Relaxed structures from a DFT study of W at the coincidence interface of Rh(111) with β-Si3N4(0001)

They can include metastable forms and reference structures, such as a clean host or a free molecule. Learned potentials proposed many of the starting structures, and made any amorphous part.

A periodic cell (N96Rh124Si72W), relaxed in r2SCAN with the first 67 atoms held:
293
Lattice="13.4368 0 0 -6.7184 11.6366 0 0 0 22.7301" pbc="T T T"
Rh 10.272 2.327 1.402
Rh 6.217 4.758 1.366
Rh -0.51 6.887 1.366
Rh 3.595 9.337 1.402
Rh -5.709 11.634 1.366
Rh -0.433 11.614 1.402
Rh -0.466 2.345 1.535
Rh 4.921 2.306 1.535
Rh 8.904 4.659 1.485
Rh 2.261 6.991 1.535
Rh -1.768 9.264 1.485
Rh 6.298 9.356 1.485
Rh 11.728 0.051 1.618
Rh 7.529 2.377 1.618
Rh 0.896 9.215 1.618
Rh 3.647 0.031 1.661
Rh 8.957 0.002 1.681
Rh 2.267 2.318 1.717
Rh -1.8 4.586 1.661
Rh 0.871 4.637 1.717
Rh 3.578 4.687 1.717
Rh -3.114 6.835 1.651
Rh 4.869 7.025 1.661
Rh 7.474 7.039 1.651
Rh -4.362 9.404 1.651
N 11.208 1.064 20.898
N 2.041 1.397 20.892
N 6.912 1.42 20.898
N 4.489 4.951 20.892
N 0.186 5.294 20.892
N 8.804 5.269 20.897
N -2.246 8.872 20.897
N 6.876 9.138 20.897
N 2.033 9.158 20.898
Si 5.164 1.6 20.961
Si -1.199 2.488 20.961
Si 9.484 3.67 20.998
Si -1.53 5.523 21.014
Si 5.545 6.323 21.014
Si 2.751 7.554 20.961
Si 5.152 9.348 20.998
Si -1.201 10.26 20.998
Si -4.018 11.432 21.014
N -2.229 3.908 21.07
N 4.496 7.736 21.07
N -2.269 11.634 21.07
N 2.239 3.881 22.198
N 8.957 0.002 22.286
Si 10.708 0.246 22.33
Si 7.87 1.396 22.33
Si 1.521 2.25 22.301
N -0.155 2.424 22.279
N 4.697 2.535 22.279
Si 4.01 4.075 22.301
Si 1.185 5.318 22.301
N 2.175 6.682 22.279
N -4.48 7.76 22.282
Si 1.574 10 22.33
N 9.006 2.753 22.417
Si 8.342 6.039 22.371
N 6.59 6.101 22.415
N -1.86 6.539 22.415
Si -2.683 8.087 22.371
Si 7.775 9.152 22.371
N 4.597 10.22 22.417
N -0.169 10.305 22.417
N -4.733 10.638 22.415
Rh 6.278 1.522 3.69
Rh 11.608 1.537 3.691
Rh 8.918 6.174 3.743
Rh -3.116 8.512 3.74
Rh 2.239 8.546 3.692
Rh 7.596 8.563 3.749
Rh 0.871 1.509 3.751
Rh 3.62 1.542 3.826
Rh 8.943 1.55 3.799
Rh -0.48 3.827 3.82
Rh 10.288 3.848 3.796
Rh 4.938 3.869 3.763
Rh 7.593 3.88 3.803
Rh -1.786 6.182 3.79
Rh 0.875 6.214 3.771
Rh 3.551 6.236 3.82
Rh 6.243 6.193 3.791
Rh -0.456 8.508 3.808
Rh 4.899 8.541 3.793
Rh 0.874 10.841 3.795
Rh 3.578 10.844 3.806
Rh 6.268 10.848 3.809
Rh -4.482 10.865 3.792
Rh -1.78 10.857 3.806
Rh 2.232 3.869 3.873
Rh 2.207 0.773 5.947
Rh -1.816 7.739 5.943
Rh 8.937 7.747 5.87
Rh 10.291 0.742 5.958
Rh 4.937 0.769 5.991
Rh 7.605 0.767 5.96
Rh 12.954 0.761 5.989
Rh 0.86 3.074 5.977
Rh 3.574 3.069 6.013
Rh 6.259 3.072 5.973
Rh 8.949 3.096 5.982
Rh 11.624 3.055 5.976
Rh -0.444 5.418 5.957
Rh 2.231 5.425 6.017
Rh 4.905 5.396 5.954
Rh 7.59 5.413 5.96
Rh 10.28 5.417 5.958
Rh 0.879 7.745 5.995
Rh 3.551 7.759 5.967
Rh 6.258 7.751 5.955
Rh -3.15 10.064 5.963
Rh -0.475 10.062 5.997
Rh 2.205 10.057 5.961
Rh 4.917 10.059 5.995
Rh 7.601 10.081 5.968
Rh 3.529 0.008 8.094
Rh -1.79 4.632 8.084
Rh 6.256 4.607 8.128
Rh 4.908 6.924 8.094
Rh -3.193 6.992 8.106
Rh 7.64 6.987 8.12
Rh -4.496 9.248 8.135
Rh -5.864 11.624 8.134
Rh 2.22 11.59 8.148
Rh 6.256 0.007 8.162
Rh -0.461 2.274 8.219
Rh 2.201 2.308 8.151
Rh 7.625 2.332 8.166
Rh 10.307 2.267 8.151
Rh 3.575 4.629 8.173
Rh 8.975 4.647 8.175
Rh 0.881 4.678 8.215
Rh -0.434 6.973 8.19
Rh 6.249 9.243 8.181
Rh -1.842 9.306 8.178
Rh 0.827 9.293 8.201
Rh 3.534 9.251 8.156
Rh 4.918 11.539 8.213
Rh 4.899 2.325 8.271
Rh 2.228 6.945 8.272
Rh -1.891 6.196 10.173
Rh 6.346 6.171 10.177
Rh -4.535 10.797 10.19
Rh 8.962 1.493 10.303
Rh 2.202 3.82 10.29
Rh 10.412 3.786 10.298
Rh 4.785 8.347 10.296
Rh -1.881 11.015 10.287
Rh 11.578 1.347 10.37
Rh 6.377 1.591 10.357
Rh -0.393 3.763 10.355
Rh 7.657 3.862 10.392
W 0.744 6.157 10.424
Rh -3.185 8.544 10.447
Rh 2.025 8.498 10.421
Rh 0.801 10.824 10.361
Rh 3.53 10.751 10.362
Rh 0.898 1.461 10.54
Rh 3.531 1.68 10.519
Rh 4.949 3.952 10.501
Rh 8.939 6.182 10.476
Rh -0.586 8.464 10.529
Rh 7.578 8.479 10.466
Rh 6.242 10.751 10.46
Rh 3.334 6.076 10.595
N 2.091 1.387 12.282
Si -1.141 2.56 12.344
Si 9.354 3.742 12.341
N 4.49 5.032 12.274
N 8.712 5.323 12.331
N 0.23 5.481 12.295
Si -1.529 5.573 12.306
Si 5.64 6.355 12.315
N -2.091 8.722 12.251
N 6.992 9.296 12.278
Si 5.278 9.507 12.325
Si -1.079 10.138 12.319
Si -4.005 11.389 12.311
N 11.273 1.21 12.397
N 6.784 1.4 12.392
Si 5.091 1.58 12.366
N 11.151 3.951 12.366
Si 2.9 7.561 12.421
N 4.651 7.843 12.396
N 2.245 9.143 12.396
N -2.221 11.512 12.382
N 8.979 0.037 13.629
N 2.252 3.92 13.589
Si 10.721 0.262 13.684
Si 7.897 1.421 13.674
Si 1.583 2.311 13.681
Si 3.982 4.119 13.676
Si 1.238 5.338 13.705
Si 8.275 6.204 13.73
N -4.44 7.796 13.659
Si -2.695 7.946 13.691
Si 7.969 9.207 13.706
Si 1.611 10.046 13.693
N -0.147 2.539 13.765
N 4.64 2.498 13.767
N 8.908 2.859 13.751
N -2.008 6.362 13.772
N 6.549 6.359 13.789
N 2.306 6.711 13.804
N -0.138 10.173 13.761
N 4.756 10.312 13.759
N -4.46 10.606 13.782
N 4.511 0.02 15.153
N 11.222 1.065 15.172
N 2.03 1.444 15.152
N 6.952 1.451 15.165
Si 5.209 1.637 15.182
Si -1.179 2.479 15.18
Si 9.456 3.711 15.181
N -2.224 3.893 15.154
N 4.507 4.931 15.152
N 0.246 5.344 15.155
N 8.752 5.323 15.177
Si -1.509 5.5 15.19
Si 5.534 6.363 15.197
Si 2.76 7.608 15.218
N 4.506 7.794 15.171
N -2.203 8.804 15.151
N 2.052 9.208 15.184
N 6.968 9.21 15.157
Si 5.222 9.406 15.179
Si -1.168 10.227 15.177
Si -3.959 11.477 15.193
N 8.973 0.024 16.597
Si 10.721 0.213 16.599
Si 7.932 1.438 16.598
Si 1.545 2.288 16.597
N -0.206 2.463 16.621
N 4.725 2.484 16.62
N 8.956 2.87 16.624
N 2.254 3.9 16.581
Si 4.004 4.088 16.594
Si 1.215 5.32 16.603
Si 8.265 6.167 16.618
N 6.511 6.338 16.641
N -1.99 6.36 16.63
N 2.243 6.748 16.635
N -4.462 7.777 16.604
Si -2.714 7.966 16.598
Si 7.937 9.195 16.605
Si 1.549 10.053 16.611
N -0.206 10.216 16.63
N 4.735 10.247 16.627
N -4.474 10.628 16.63
N 11.222 1.041 18.049
N 2.01 1.422 18.041
N 6.95 1.454 18.042
N 4.508 4.92 18.043
N 0.227 5.334 18.041
N -2.214 8.801 18.047
N 6.949 9.208 18.045
N 4.486 0.011 18.086
Si 5.197 1.621 18.06
Si -1.191 2.474 18.061
Si 9.46 3.7 18.077
N -2.231 3.895 18.085
N 8.735 5.303 18.057
Si -1.525 5.507 18.083
Si 5.533 6.352 18.089
Si 2.742 7.584 18.075
N 4.491 7.771 18.093
N 2.012 9.187 18.053
Si 5.197 9.381 18.073
Si -1.192 10.233 18.075
Si -3.982 11.455 18.087
N 8.961 0.009 19.51
Si 10.711 0.19 19.479
Si 7.928 1.431 19.481
Si 1.528 2.275 19.479
N -0.221 2.46 19.496
N 4.712 2.465 19.494
N 8.966 2.85 19.522
N 2.243 3.886 19.49
Si 3.997 4.071 19.474
Si 1.204 5.31 19.479
Si 8.262 6.153 19.498
N 6.513 6.325 19.537
N -2.003 6.364 19.531
N 2.238 6.733 19.497
N -4.475 7.766 19.514
Si -2.728 7.966 19.489
Si 7.913 9.178 19.493
Si 1.527 10.04 19.486
N -0.221 10.227 19.527
N 4.705 10.22 19.524
N -4.498 10.606 19.53

A periodic cell (N96Rh124Si72W), relaxed in r2SCAN with the first 67 atoms held:
293
Lattice="13.4368 0 0 -6.7184 11.6366 0 0 0 22.7301" pbc="T T T"
Rh 10.272 2.327 1.402
Rh 6.217 4.758 1.366
Rh -0.51 6.887 1.366
Rh 3.595 9.337 1.402
Rh -5.709 11.634 1.366
Rh -0.433 11.614 1.402
Rh -0.466 2.345 1.535
Rh 4.921 2.306 1.535
Rh 8.904 4.659 1.485
Rh 2.261 6.991 1.535
Rh -1.768 9.264 1.485
Rh 6.298 9.356 1.485
Rh 11.728 0.051 1.618
Rh 7.529 2.377 1.618
Rh 0.896 9.215 1.618
Rh 3.647 0.031 1.661
Rh 8.957 0.002 1.681
Rh 2.267 2.318 1.717
Rh -1.8 4.586 1.661
Rh 0.871 4.637 1.717
Rh 3.578 4.687 1.717
Rh -3.114 6.835 1.651
Rh 4.869 7.025 1.661
Rh 7.474 7.039 1.651
Rh -4.362 9.404 1.651
N 11.208 1.064 20.898
N 2.041 1.397 20.892
N 6.912 1.42 20.898
N 4.489 4.951 20.892
N 0.186 5.294 20.892
N 8.804 5.269 20.897
N -2.246 8.872 20.897
N 6.876 9.138 20.897
N 2.033 9.158 20.898
Si 5.164 1.6 20.961
Si -1.199 2.488 20.961
Si 9.484 3.67 20.998
Si -1.53 5.523 21.014
Si 5.545 6.323 21.014
Si 2.751 7.554 20.961
Si 5.152 9.348 20.998
Si -1.201 10.26 20.998
Si -4.018 11.432 21.014
N -2.229 3.908 21.07
N 4.496 7.736 21.07
N -2.269 11.634 21.07
N 2.239 3.881 22.198
N 8.957 0.002 22.286
Si 10.708 0.246 22.33
Si 7.87 1.396 22.33
Si 1.521 2.25 22.301
N -0.155 2.424 22.279
N 4.697 2.535 22.279
Si 4.01 4.075 22.301
Si 1.185 5.318 22.301
N 2.175 6.682 22.279
N -4.48 7.76 22.282
Si 1.574 10 22.33
N 9.006 2.753 22.417
Si 8.342 6.039 22.371
N 6.59 6.101 22.415
N -1.86 6.539 22.415
Si -2.683 8.087 22.371
Si 7.775 9.152 22.371
N 4.597 10.22 22.417
N -0.169 10.305 22.417
N -4.733 10.638 22.415
Rh 6.283 1.528 3.696
Rh 11.617 1.55 3.691
Rh 8.926 6.184 3.75
Rh -3.101 8.518 3.75
Rh 2.245 8.558 3.693
Rh 7.607 8.57 3.75
Rh 0.878 1.53 3.759
Rh 3.615 1.558 3.81
Rh 8.963 1.57 3.781
Rh -0.471 3.838 3.83
Rh 4.946 3.876 3.767
Rh 7.601 3.884 3.808
Rh 10.296 3.856 3.8
Rh -1.782 6.188 3.788
Rh 0.883 6.221 3.764
Rh 3.557 6.245 3.825
Rh 6.251 6.203 3.793
Rh -0.452 8.504 3.787
Rh 4.906 8.55 3.797
Rh -4.472 10.877 3.795
Rh -1.772 10.864 3.806
Rh 0.879 10.854 3.803
Rh 3.588 10.859 3.805
Rh 6.281 10.863 3.809
Rh 2.235 3.874 3.873
Rh 8.955 7.759 5.881
Rh 2.222 0.787 5.951
Rh 4.951 0.779 5.997
Rh 7.603 0.781 5.981
Rh 10.3 0.764 5.958
Rh 12.967 0.781 5.974
Rh 0.872 3.101 6.016
Rh 3.589 3.082 6.015
Rh 6.273 3.086 5.975
Rh 8.962 3.109 5.99
Rh 11.634 3.072 5.993
Rh -0.432 5.442 5.955
Rh 2.247 5.446 6.005
Rh 4.92 5.406 5.955
Rh 7.603 5.423 5.966
Rh 10.294 5.43 5.961
Rh -1.786 7.753 5.966
Rh 0.897 7.771 5.98
Rh 3.558 7.775 5.988
Rh 6.272 7.763 5.961
Rh -5.823 10.094 5.973
Rh -3.135 10.077 5.962
Rh -0.464 10.102 6.014
Rh 2.221 10.08 5.953
Rh 4.925 10.076 5.996
Rh 0.849 0.009 8.134
Rh 3.556 0.024 8.089
Rh 6.269 4.626 8.135
Rh -1.755 4.664 8.098
Rh 4.918 6.945 8.095
Rh -3.19 6.986 8.132
Rh -0.432 7.003 8.138
Rh 7.645 7.006 8.127
Rh -4.477 9.264 8.134
Rh 2.215 11.628 8.14
W 6.292 0.035 8.232
Rh 2.23 2.317 8.168
Rh 7.634 2.347 8.189
Rh 10.327 2.298 8.16
Rh 0.896 4.663 8.159
Rh 3.575 4.66 8.158
Rh 9.001 4.683 8.179
Rh 0.828 9.323 8.191
Rh 3.537 9.287 8.159
Rh 6.263 9.268 8.183
Rh -1.822 9.354 8.189
Rh 4.963 11.58 8.201
Rh -0.432 2.322 8.272
Rh 4.925 2.322 8.267
Rh 2.235 6.949 8.272
Rh 6.336 6.201 10.179
Rh -1.827 6.262 10.18
Rh -4.53 10.808 10.181
Rh 9.001 1.554 10.344
Rh 10.467 3.838 10.292
Rh 2.241 3.877 10.292
Rh 4.806 8.403 10.296
Rh 3.564 10.809 10.325
Rh 0.842 10.896 10.35
Rh -1.885 10.995 10.283
Rh 11.63 1.401 10.363
Rh 6.391 1.636 10.366
Rh 7.684 3.914 10.432
Rh 2.112 8.593 10.36
Rh 0.933 1.47 10.512
Rh 3.547 1.708 10.522
Rh -0.298 3.828 10.511
Rh 4.98 3.955 10.498
Rh 3.463 6.101 10.523
Rh 0.805 6.21 10.505
Rh 8.984 6.209 10.463
Rh 7.595 8.5 10.469
Rh -3.164 8.556 10.469
Rh -0.529 8.566 10.478
Rh 6.259 10.778 10.461
N 2.087 1.366 12.276
Si 9.307 3.695 12.325
N 4.496 4.997 12.277
N 0.144 5.27 12.275
N 8.649 5.285 12.292
Si -1.58 5.552 12.312
Si 5.605 6.346 12.314
N -2.15 8.718 12.282
N 6.974 9.273 12.288
Si 5.263 9.483 12.329
Si -1.121 10.105 12.336
Si -4.018 11.366 12.315
N 11.24 1.209 12.39
N 6.771 1.344 12.393
Si 5.082 1.548 12.377
Si -1.186 2.577 12.366
N 11.079 3.944 12.38
Si 2.831 7.505 12.371
N 4.601 7.825 12.384
N 2.159 9.069 12.387
N -2.239 11.495 12.395
N 8.963 0.001 13.617
N 2.242 3.879 13.584
Si 10.703 0.244 13.677
Si 7.878 1.384 13.677
Si 1.564 2.278 13.676
Si 3.969 4.09 13.675
Si 1.194 5.268 13.674
Si 8.24 6.171 13.713
N -4.471 7.762 13.663
Si -2.731 7.927 13.709
Si 7.947 9.181 13.713
Si 1.587 10.008 13.68
N -0.169 2.507 13.769
N 4.637 2.474 13.772
N 8.874 2.831 13.752
N -2.031 6.348 13.781
N 6.52 6.347 13.783
N 2.257 6.657 13.77
N -0.163 10.15 13.764
N 4.734 10.292 13.754
N -4.478 10.58 13.785
N 2.012 1.418 15.15
N 4.489 4.91 15.149
N 0.225 5.309 15.149
N 4.494 0 15.16
N 11.201 1.043 15.168
N 6.937 1.419 15.17
Si 5.196 1.614 15.188
Si -1.197 2.454 15.184
Si 9.435 3.686 15.174
N 11.193 3.869 15.152
N 8.728 5.298 15.163
Si -1.527 5.477 15.192
Si 5.511 6.344 15.193
Si 2.727 7.569 15.186
N 4.476 7.767 15.154
N -2.227 8.787 15.161
N 2.029 9.175 15.171
N 6.945 9.19 15.162
Si 5.195 9.381 15.176
Si -1.187 10.207 15.181
Si -3.975 11.454 15.195
N 8.96 0.001 16.592
Si 10.706 0.193 16.598
Si 7.92 1.417 16.6
Si 1.532 2.269 16.594
N -0.219 2.444 16.621
N 4.715 2.468 16.623
N 8.943 2.852 16.624
N 2.241 3.88 16.578
Si 3.99 4.071 16.594
Si 1.2 5.298 16.593
Si 8.25 6.149 16.607
N -2.003 6.342 16.632
N 6.496 6.324 16.633
N 2.227 6.728 16.622
N -4.477 7.759 16.604
Si -2.729 7.948 16.605
Si 7.921 9.178 16.607
Si 1.536 10.029 16.601
N -0.218 10.197 16.629
N 4.718 10.227 16.625
N -4.488 10.61 16.634
N 11.213 1.027 18.045
N 2.002 1.41 18.04
N 6.943 1.44 18.046
N 4.498 4.909 18.04
N 0.22 5.321 18.039
N -2.223 8.789 18.049
N 2.003 9.172 18.047
N 6.938 9.197 18.049
N 4.478 -0.001 18.088
Si 5.189 1.609 18.063
Si -1.201 2.462 18.062
Si 9.451 3.688 18.073
N -2.239 3.882 18.085
N 8.723 5.29 18.05
Si -1.532 5.494 18.085
Si 5.524 6.34 18.085
Si 2.732 7.569 18.063
N 4.482 7.758 18.086
Si 5.187 9.368 18.073
Si -1.199 10.22 18.075
Si -3.99 11.443 18.087
N 8.958 0.002 19.509
Si 10.707 0.184 19.48
Si 7.926 1.425 19.481
Si 1.524 2.269 19.476
N -0.225 2.453 19.494
N 4.708 2.46 19.494
N 8.962 2.845 19.524
N 2.239 3.881 19.49
Si 3.993 4.067 19.476
Si 1.201 5.305 19.476
Si 8.258 6.146 19.493
N 6.508 6.319 19.533
N -2.007 6.358 19.532
N 2.235 6.728 19.494
N -4.479 7.759 19.514
Si -2.732 7.96 19.492
Si 7.91 9.172 19.493
Si 1.524 10.032 19.481
N -0.224 10.22 19.525
N 4.699 10.213 19.523
N -4.502 10.6 19.533

A periodic cell (N96Rh124Si72W), relaxed in r2SCAN with the first 67 atoms held:
293
Lattice="13.4368 0 0 -6.7184 11.6366 0 0 0 22.7301" pbc="T T T"
Rh 10.272 2.327 1.402
Rh 6.217 4.758 1.366
Rh -0.51 6.887 1.366
Rh 3.595 9.337 1.402
Rh -5.709 11.634 1.366
Rh -0.433 11.614 1.402
Rh -0.466 2.345 1.535
Rh 4.921 2.306 1.535
Rh 8.904 4.659 1.485
Rh 2.261 6.991 1.535
Rh -1.768 9.264 1.485
Rh 6.298 9.356 1.485
Rh 11.728 0.051 1.618
Rh 7.529 2.377 1.618
Rh 0.896 9.215 1.618
Rh 3.647 0.031 1.661
Rh 8.957 0.002 1.681
Rh 2.267 2.318 1.717
Rh -1.8 4.586 1.661
Rh 0.871 4.637 1.717
Rh 3.578 4.687 1.717
Rh -3.114 6.835 1.651
Rh 4.869 7.025 1.661
Rh 7.474 7.039 1.651
Rh -4.362 9.404 1.651
N 11.208 1.064 20.898
N 2.041 1.397 20.892
N 6.912 1.42 20.898
N 4.489 4.951 20.892
N 0.186 5.294 20.892
N 8.804 5.269 20.897
N -2.246 8.872 20.897
N 6.876 9.138 20.897
N 2.033 9.158 20.898
Si 5.164 1.6 20.961
Si -1.199 2.488 20.961
Si 9.484 3.67 20.998
Si -1.53 5.523 21.014
Si 5.545 6.323 21.014
Si 2.751 7.554 20.961
Si 5.152 9.348 20.998
Si -1.201 10.26 20.998
Si -4.018 11.432 21.014
N -2.229 3.908 21.07
N 4.496 7.736 21.07
N -2.269 11.634 21.07
N 2.239 3.881 22.198
N 8.957 0.002 22.286
Si 10.708 0.246 22.33
Si 7.87 1.396 22.33
Si 1.521 2.25 22.301
N -0.155 2.424 22.279
N 4.697 2.535 22.279
Si 4.01 4.075 22.301
Si 1.185 5.318 22.301
N 2.175 6.682 22.279
N -4.48 7.76 22.282
Si 1.574 10 22.33
N 9.006 2.753 22.417
Si 8.342 6.039 22.371
N 6.59 6.101 22.415
N -1.86 6.539 22.415
Si -2.683 8.087 22.371
Si 7.775 9.152 22.371
N 4.597 10.22 22.417
N -0.169 10.305 22.417
N -4.733 10.638 22.415
Rh 6.283 1.532 3.694
Rh 11.623 1.55 3.692
Rh 4.973 3.885 3.735
Rh -3.104 8.513 3.748
Rh 2.251 8.555 3.692
Rh 7.612 8.569 3.748
Rh 0.887 1.537 3.77
Rh 3.627 1.559 3.827
Rh 8.957 1.562 3.796
Rh -0.485 3.84 3.804
Rh 7.611 3.888 3.809
Rh 10.296 3.855 3.805
Rh -1.778 6.189 3.797
Rh 0.886 6.219 3.766
Rh 3.562 6.242 3.83
Rh 6.255 6.203 3.799
Rh 8.928 6.182 3.753
Rh -0.45 8.515 3.806
Rh 4.912 8.547 3.798
Rh -4.472 10.869 3.776
Rh -1.774 10.866 3.804
Rh 0.885 10.851 3.797
Rh 3.595 10.856 3.803
Rh 6.286 10.866 3.811
Rh 2.241 3.873 3.881
Rh -4.479 7.758 5.885
Rh 2.225 0.792 5.957
Rh 4.954 0.781 5.978
Rh 7.622 0.786 5.955
Rh 10.313 0.763 5.957
Rh 12.976 0.774 5.978
Rh 0.897 3.095 6.049
Rh 3.577 3.076 6.036
Rh 6.273 3.083 5.984
Rh 8.969 3.112 5.989
Rh 11.649 3.073 5.994
Rh -0.423 5.427 5.958
Rh 2.254 5.446 6.009
Rh 4.922 5.399 5.957
Rh 7.603 5.421 5.969
Rh 10.3 5.426 5.966
Rh -1.786 7.748 5.962
Rh 0.905 7.763 5.981
Rh 3.568 7.77 5.989
Rh 6.28 7.762 5.959
Rh -5.817 10.092 5.971
Rh -3.133 10.078 5.967
Rh -0.459 10.081 5.989
Rh 2.225 10.078 5.957
Rh 4.935 10.073 5.996
Rh 0.884 0.024 8.13
Rh 3.553 0.044 8.096
Rh 6.274 0.037 8.149
Rh 6.27 4.619 8.135
Rh -1.748 4.663 8.102
Rh -3.177 6.996 8.134
Rh -0.442 7.009 8.138
Rh 4.934 6.957 8.095
Rh 7.654 6.998 8.134
Rh -4.472 9.262 8.128
Rh 2.245 11.631 8.134
W 2.218 2.338 8.234
Rh 10.316 2.302 8.159
Rh 7.671 2.361 8.19
Rh 3.582 4.631 8.171
Rh 0.916 4.654 8.174
Rh 8.994 4.667 8.181
Rh 6.261 9.249 8.183
Rh -1.809 9.305 8.18
Rh 0.846 9.313 8.19
Rh 3.548 9.284 8.158
Rh 4.955 11.583 8.2
Rh -0.418 2.325 8.276
Rh 4.921 2.34 8.257
Rh 2.231 6.963 8.267
Rh 6.329 6.182 10.182
Rh -1.823 6.257 10.183
Rh -4.518 10.789 10.186
Rh 9.009 1.545 10.329
Rh 2.249 3.85 10.333
Rh 10.475 3.834 10.299
Rh 4.81 8.395 10.3
Rh 3.569 10.807 10.327
Rh 0.871 10.886 10.318
Rh -1.829 10.996 10.286
Rh 11.638 1.397 10.369
Rh 3.541 1.635 10.438
Rh 6.405 1.603 10.362
Rh 7.684 3.899 10.449
Rh 2.116 8.592 10.363
Rh 6.263 10.762 10.449
Rh 0.952 1.471 10.469
Rh -0.294 3.823 10.537
Rh 4.976 3.908 10.549
Rh 3.483 6.086 10.517
Rh 0.813 6.205 10.501
Rh 8.985 6.203 10.458
Rh 7.595 8.489 10.471
Rh -3.151 8.555 10.472
Rh -0.509 8.564 10.452
N 2.054 1.359 12.285
Si 9.302 3.7 12.329
N 4.486 5.002 12.28
N 0.14 5.269 12.276
N 8.637 5.287 12.29
Si -1.585 5.56 12.317
Si 5.601 6.348 12.315
N -2.178 8.738 12.297
N 6.97 9.28 12.287
Si 5.258 9.485 12.329
Si -1.139 10.112 12.328
Si -4.026 11.379 12.315
N 11.243 1.21 12.395
N 6.793 1.361 12.392
Si 5.115 1.586 12.365
Si -1.203 2.589 12.378
N 11.069 3.954 12.389
Si 2.828 7.499 12.368
N 4.597 7.825 12.387
N 2.151 9.061 12.389
N -2.241 11.534 12.362
N 8.964 -0.001 13.62
N 2.236 3.877 13.583
Si 10.703 0.243 13.68
Si 7.888 1.386 13.683
Si 1.551 2.275 13.675
Si 3.96 4.095 13.679
Si 1.189 5.267 13.677
Si 8.233 6.173 13.714
N -4.481 7.762 13.667
Si -2.742 7.933 13.716
Si 7.944 9.186 13.712
Si 1.579 10.01 13.675
N -0.179 2.517 13.775
N 4.64 2.484 13.766
N 8.878 2.834 13.757
N 6.514 6.346 13.784
N -2.035 6.356 13.785
N 2.255 6.654 13.769
N -0.172 10.161 13.752
N 4.733 10.293 13.755
N -4.472 10.579 13.783
N 4.491 0.004 15.152
N 11.2 1.046 15.172
N 2.007 1.419 15.15
N 6.936 1.421 15.169
Si 5.195 1.616 15.184
Si -1.201 2.458 15.19
Si 9.434 3.69 15.178
N 11.19 3.874 15.158
N 4.483 4.913 15.151
N 0.222 5.312 15.151
N 8.724 5.301 15.163
Si -1.53 5.482 15.195
Si 5.506 6.346 15.194
Si 2.722 7.571 15.185
N 4.472 7.77 15.155
N -2.231 8.791 15.166
N 2.019 9.176 15.168
N 6.943 9.194 15.162
Si 5.193 9.383 15.177
Si -1.19 10.21 15.177
Si -3.978 11.456 15.194
N 8.958 0.002 16.593
Si 10.704 0.194 16.6
Si 7.918 1.419 16.6
Si 1.53 2.27 16.595
N -0.221 2.446 16.624
N 4.714 2.47 16.62
N 8.94 2.853 16.626
N 2.238 3.881 16.578
Si 3.987 4.073 16.595
Si 1.198 5.3 16.595
Si 8.247 6.152 16.608
N -2.005 6.345 16.635
N 6.493 6.325 16.633
N 2.224 6.729 16.622
N -4.479 7.761 16.605
Si -2.731 7.951 16.609
Si 7.919 9.18 16.607
Si 1.532 10.03 16.598
N -0.221 10.2 16.626
N 4.716 10.228 16.626
N -4.489 10.611 16.633
N 11.212 1.028 18.047
N 2.001 1.411 18.04
N 6.942 1.441 18.046
N 4.497 4.91 18.041
N 0.218 5.322 18.041
N 8.722 5.292 18.05
N 2.001 9.173 18.045
N 6.937 9.198 18.049
N 4.477 0.001 18.086
Si 5.188 1.611 18.062
Si -1.202 2.463 18.064
Si 9.45 3.69 18.074
N -2.241 3.883 18.088
Si -1.534 5.495 18.087
Si 5.522 6.341 18.086
Si 2.731 7.57 18.062
N 4.48 7.759 18.087
N -2.224 8.791 18.051
Si 5.186 9.368 18.074
Si -1.2 10.222 18.074
Si -3.991 11.444 18.086
N 8.957 0.002 19.509
Si 10.706 0.184 19.481
Si 7.925 1.425 19.481
Si 1.524 2.269 19.476
N -0.226 2.453 19.495
N 4.708 2.46 19.494
N 8.961 2.845 19.524
N 2.239 3.881 19.49
Si 3.992 4.067 19.476
Si 1.201 5.306 19.476
Si 8.257 6.146 19.493
N 6.508 6.319 19.533
N -2.008 6.359 19.533
N 2.234 6.729 19.494
N -4.48 7.76 19.514
Si -2.733 7.961 19.493
Si 7.909 9.172 19.493
Si 1.523 10.033 19.481
N -0.225 10.221 19.524
N 4.698 10.213 19.524
N -4.503 10.601 19.533
